Relaxed point defects in SnPbP4N8 (R3m)

Each is one defect in a periodic cell, named by the atoms that it adds and removes. Nearby atoms may have rearranged, and its site needn't be the most stable one. Unless it was free, the lattice is the bulk crystal's, which may come from another functional.

Si in place of one P atom (N48P23Pb6SiSn6, charge +1, atomic moments summing to 1.5 μB), loosely relaxed in r2SCAN+rVV10:
84
Lattice="5.9319 -3.4248 9.5356 -5.9319 -3.4248 9.5356 0 -6.8495 -9.5356" pbc="T T T"
Pb 0.036 -8.822 -2.991
Pb 1.743 -5.854 -2.976
Pb -1.746 -5.846 -3.032
Sn 0.053 -2.154 -0.783
Sn -4.106 -9.32 -0.724
Sn 4.086 -9.261 -0.633
N -2.64 -8.403 0.632
N 0.083 -3.792 0.562
N 2.549 -8.33 0.658
N -0.037 -8.782 0.991
N 1.657 -5.852 0.984
P 1.534 -4.28 1.133
P -1.466 -9.431 1.167
P 1.41 -9.394 1.179
P -2.915 -6.869 1.179
P 2.897 -6.813 1.183
N -1.625 -5.983 1.187
Si -1.459 -4.314 1.156
N 1.744 -3.926 2.735
N -1.659 -9.804 2.763
N 1.578 -9.788 2.779
N -3.407 -6.836 2.78
N 3.321 -6.755 2.784
N -1.737 -3.908 2.828
N -4.299 -9.326 3.431
N 4.202 -9.277 3.412
N -0.005 -1.895 3.413
P -3.026 -10.251 3.578
P 2.96 -10.237 3.577
P -4.501 -7.773 3.593
P 4.406 -7.723 3.577
P -1.452 -2.501 3.607
P 1.432 -2.527 3.556
Sn -1.872 -5.753 3.854
Sn -0.08 -8.925 4.101
Sn 1.747 -5.711 4.085
N -2.545 -10.219 5.148
N 1.644 -2.976 5.122
N 2.521 -10.237 5.157
N -4.23 -7.371 5.155
N 4.209 -7.34 5.156
N -1.654 -2.873 5.189
N -0.008 -10.708 5.431
N -3.297 -4.925 5.36
N 3.352 -4.904 5.399
P -4.461 -5.961 5.923
P 4.505 -5.94 5.933
P -2.992 -3.396 5.939
P 3.006 -3.388 5.933
P -1.49 -11.183 5.953
P 1.469 -11.197 5.955
N -1.75 -10.837 7.546
N -4.241 -6.345 7.526
N 4.318 -6.34 7.536
N -2.571 -3.402 7.535
N 2.553 -3.326 7.518
N 1.74 -10.852 7.558
N -2.539 -8.339 7.807
N 2.562 -8.327 7.794
N 0 -3.848 7.822
N -1.601 -5.896 8.113
N 1.67 -5.851 8.067
N 0.009 -8.818 8.186
P -1.44 -9.425 8.346
P 1.463 -9.409 8.344
P -2.851 -6.829 8.327
P 2.902 -6.807 8.328
P -1.46 -4.341 8.33
P 1.484 -4.306 8.317
N -1.665 -9.823 9.922
N 1.685 -9.797 9.916
N -3.28 -6.797 9.901
N 3.327 -6.783 9.873
N -1.74 -3.981 9.907
N 1.737 -3.932 9.9
Pb 0 -8.856 11.273
Pb 1.758 -5.859 11.283
Pb -1.703 -5.841 11.361
N -0.034 -10.73 12.591
N -3.372 -4.897 12.582
N 3.352 -4.88 12.595
N 0.028 -8.734 15.339
N -1.658 -5.89 15.278
N 1.641 -5.919 15.336

Si in place of one P atom (N48P23Pb6SiSn6, atomic moments summing to 0.7 μB), loosely relaxed in r2SCAN+rVV10:
84
Lattice="5.9319 -3.4248 9.5356 -5.9319 -3.4248 9.5356 0 -6.8495 -9.5356" pbc="T T T"
Pb 0.034 -8.821 -2.999
Pb -1.744 -5.835 -2.995
Pb 1.735 -5.841 -2.978
Sn -4.195 -9.257 -0.662
Sn -0.013 -2.052 -0.663
Sn 4.136 -9.253 -0.636
N 2.56 -8.339 0.648
N 0.089 -3.807 0.6
N -2.634 -8.414 0.666
N -0.026 -8.78 1.003
N 1.663 -5.872 0.997
N -1.62 -5.991 1.061
Si -1.446 -4.334 1.142
P 1.524 -4.295 1.133
P -1.458 -9.433 1.17
P 1.42 -9.398 1.172
P -2.896 -6.87 1.159
P 2.906 -6.824 1.176
N 1.776 -3.942 2.741
N -1.638 -9.828 2.767
N 1.598 -9.794 2.771
N -3.385 -6.806 2.771
N 3.341 -6.772 2.774
N -1.761 -3.946 2.826
N -4.27 -9.314 3.408
N 4.229 -9.296 3.381
N -0.006 -1.937 3.408
P -3.015 -10.259 3.571
P 2.981 -10.247 3.566
P -4.474 -7.762 3.583
P 4.427 -7.741 3.566
P -1.455 -2.535 3.605
P 1.442 -2.545 3.554
Sn -1.905 -5.742 3.942
Sn -0.063 -8.928 4.081
Sn 1.768 -5.729 4.07
N -2.549 -10.234 5.142
N 2.537 -10.227 5.141
N -4.197 -7.368 5.146
N 4.205 -7.361 5.138
N 1.658 -2.974 5.124
N -1.652 -2.902 5.191
N -0.004 -10.704 5.416
N -3.314 -4.921 5.397
N 3.354 -4.915 5.398
P -1.484 -11.184 5.946
P 1.481 -11.18 5.944
P 4.501 -5.967 5.938
P 3.016 -3.399 5.937
P -4.475 -5.977 5.954
P -2.999 -3.386 5.967
N -1.744 -10.829 7.534
N 1.752 -10.819 7.529
N -4.27 -6.376 7.533
N 4.305 -6.378 7.515
N 2.561 -3.331 7.521
N -2.583 -3.371 7.554
N -2.54 -8.338 7.797
N 2.551 -8.321 7.799
N -0.005 -3.845 7.815
N -1.634 -5.882 8.098
N 1.665 -5.852 8.073
N 0.005 -8.807 8.184
P -1.442 -9.419 8.336
P 1.458 -9.408 8.334
P -2.882 -6.825 8.317
P 2.912 -6.8 8.317
P -1.478 -4.328 8.327
P 1.482 -4.305 8.313
N -1.661 -9.827 9.911
N 1.67 -9.835 9.905
N -3.273 -6.823 9.902
N 3.347 -6.765 9.868
N -1.715 -3.987 9.912
N 1.729 -3.938 9.897
Pb 0.008 -8.867 11.259
Pb -1.706 -5.856 11.342
Pb 1.763 -5.87 11.266
N -0.014 -10.735 12.585
N -3.379 -4.9 12.568
N 3.358 -4.9 12.595
N 0.019 -8.766 15.3
N -1.646 -5.896 15.286
N 1.65 -5.9 15.312

Si in place of one P atom (N96P47Pb12SiSn12, charge -1), relaxed in r2SCAN+rVV10:
168
Lattice="0 0 -14.3034 -11.8637 6.8495 -4.7678 11.8637 6.8495 -4.7678" pbc="T T T"
N -2.558 12.216 -20.793
N 0.005 11.748 -20.442
P -1.444 11.141 -20.275
P 1.454 11.142 -20.278
Sn -1.783 7.873 -19.731
Sn 1.783 7.874 -19.732
N -7.662 6.334 -18.704
N 4.205 6.334 -18.705
N 7.656 6.337 -18.698
N -1.654 10.737 -18.7
N 1.662 10.741 -18.703
N -8.516 8.777 -18.418
N -3.344 8.774 -18.422
N 3.349 8.777 -18.419
N -5.93 8.358 -18.069
N 5.938 8.364 -18.062
N -4.273 11.226 -18.076
N 4.281 11.225 -18.075
P -7.371 7.727 -17.897
P -4.49 7.718 -17.903
P 4.498 7.728 -17.897
P 7.384 7.735 -17.895
P -3.009 10.29 -17.894
P 3.014 10.294 -17.897
Pb -7.654 4.426 -17.318
Pb -4.152 4.392 -17.315
Pb 4.214 4.44 -17.29
Pb 7.677 4.431 -17.32
Pb -0.002 11.69 -17.321
N 1.784 2.898 -16.318
N -7.552 7.309 -16.311
N -4.308 7.316 -16.314
N 4.313 7.314 -16.31
N 7.561 7.314 -16.307
N -2.558 10.343 -16.308
N 2.56 10.352 -16.312
N -1.782 2.895 -16.247
N -9.295 5.366 -16.03
N -2.563 5.37 -16.013
N 2.561 5.377 -16.027
N 0.001 9.811 -16.031
N -10.175 7.822 -15.678
N -1.685 7.817 -15.686
N 1.69 7.829 -15.679
N -0.003 4.899 -15.648
P -1.457 4.283 -15.477
P 1.447 4.297 -15.509
P -8.927 6.869 -15.509
P -2.936 6.867 -15.511
P 2.937 6.875 -15.508
P 8.937 6.871 -15.506
P -1.486 9.372 -15.509
P 1.489 9.385 -15.511
Sn -1.788 1.049 -15.031
Sn 1.782 1.053 -14.989
Sn -5.925 8.204 -14.972
Sn 5.94 8.207 -14.97
N -1.662 3.949 -13.881
N 1.665 3.888 -13.934
N -8.478 6.885 -13.934
N -3.396 6.897 -13.935
N 3.39 6.893 -13.932
N 8.483 6.89 -13.933
N -1.717 9.733 -13.93
N 1.737 9.768 -13.938
N -5.932 6.41 -13.652
N 5.935 6.41 -13.654
N -3.334 1.935 -13.643
N -2.631 12.143 -13.636
N -4.287 4.374 -13.283
N 4.282 4.379 -13.299
N -0.013 11.774 -13.307
P 3.015 3.444 -13.127
P -3.01 3.452 -13.109
P -7.413 5.938 -13.131
P -4.451 5.939 -13.126
P 4.453 5.943 -13.126
P 7.42 5.941 -13.132
P -1.451 11.134 -13.126
P 1.433 11.16 -13.13
Pb 1.738 7.862 -12.552
Pb 0.019 4.847 -12.543
Pb -1.741 7.833 -12.549
N -2.572 3.49 -11.519
N 2.563 3.496 -11.541
N -7.68 6.3 -11.545
N -4.175 6.308 -11.541
N 4.178 6.308 -11.541
N 7.688 6.305 -11.549
N -1.616 10.726 -11.536
N 1.623 10.741 -11.546
N 0.002 2.962 -11.254
N -8.478 8.791 -11.278
N -3.362 8.791 -11.26
N 3.369 8.796 -11.261
N 8.476 8.804 -11.275
N -1.677 0.97 -10.908
N -5.926 8.32 -10.914
N 5.931 8.321 -10.913
N -4.248 11.241 -10.895
P -1.486 2.527 -10.735
P 1.49 2.53 -10.739
P -7.374 7.713 -10.747
P -4.477 7.718 -10.742
P 4.484 7.72 -10.739
P 7.382 7.717 -10.742
P -2.994 10.295 -10.737
P 3 10.302 -10.746
Sn -7.723 4.458 -10.19
Sn -4.141 4.459 -10.183
Sn 4.144 4.455 -10.193
Sn 7.703 4.454 -10.204
Sn -0.001 11.647 -10.199
N -1.724 2.909 -9.162
N 1.742 2.911 -9.164
N -7.58 7.304 -9.174
N -4.267 7.321 -9.168
N 4.274 7.321 -9.165
N 7.581 7.28 -9.177
N -2.538 10.314 -9.164
N 2.55 10.319 -9.17
N -9.286 5.362 -8.887
N -2.573 5.363 -8.893
N 2.59 5.358 -8.885
N 0.007 9.843 -8.882
N 0.01 4.932 -8.535
N 10.225 7.717 -8.546
N -1.643 7.807 -8.538
N 1.657 7.807 -8.537
P -1.433 4.306 -8.36
P 8.957 6.845 -8.371
P -8.942 6.881 -8.365
P -2.913 6.877 -8.362
P 2.924 6.875 -8.359
P -1.473 9.37 -8.359
P 1.488 9.371 -8.363
P 1.45 4.305 -8.35
Pb 1.742 1.012 -7.774
Pb -5.935 8.276 -7.8
Pb 5.97 8.255 -7.796
Pb -1.743 1.021 -7.749
N -1.628 3.887 -6.785
N 1.644 3.889 -6.768
N -8.492 6.927 -6.778
N -3.372 6.945 -6.779
N 3.369 6.927 -6.772
N 8.474 6.912 -6.782
N -1.744 9.733 -6.774
N 1.759 9.733 -6.776
N -5.939 6.414 -6.496
N 5.933 6.392 -6.49
N -7.616 4.405 -6.152
N -4.268 4.42 -6.245
N 4.271 4.404 -6.182
P 3.029 3.449 -5.982
P -3.024 3.472 -5.984
P -7.419 5.964 -5.978
P -4.449 5.964 -5.993
P 4.448 5.958 -5.98
P 7.419 5.954 -5.971
Sn -0.02 4.773 -5.422
N -2.591 3.518 -4.436
N 2.644 3.452 -4.396
N -4.205 6.329 -4.413
N 0.079 3.034 -4.153
N 1.673 0.975 -3.772
Si -1.467 2.514 -3.607
P 1.515 2.55 -3.618
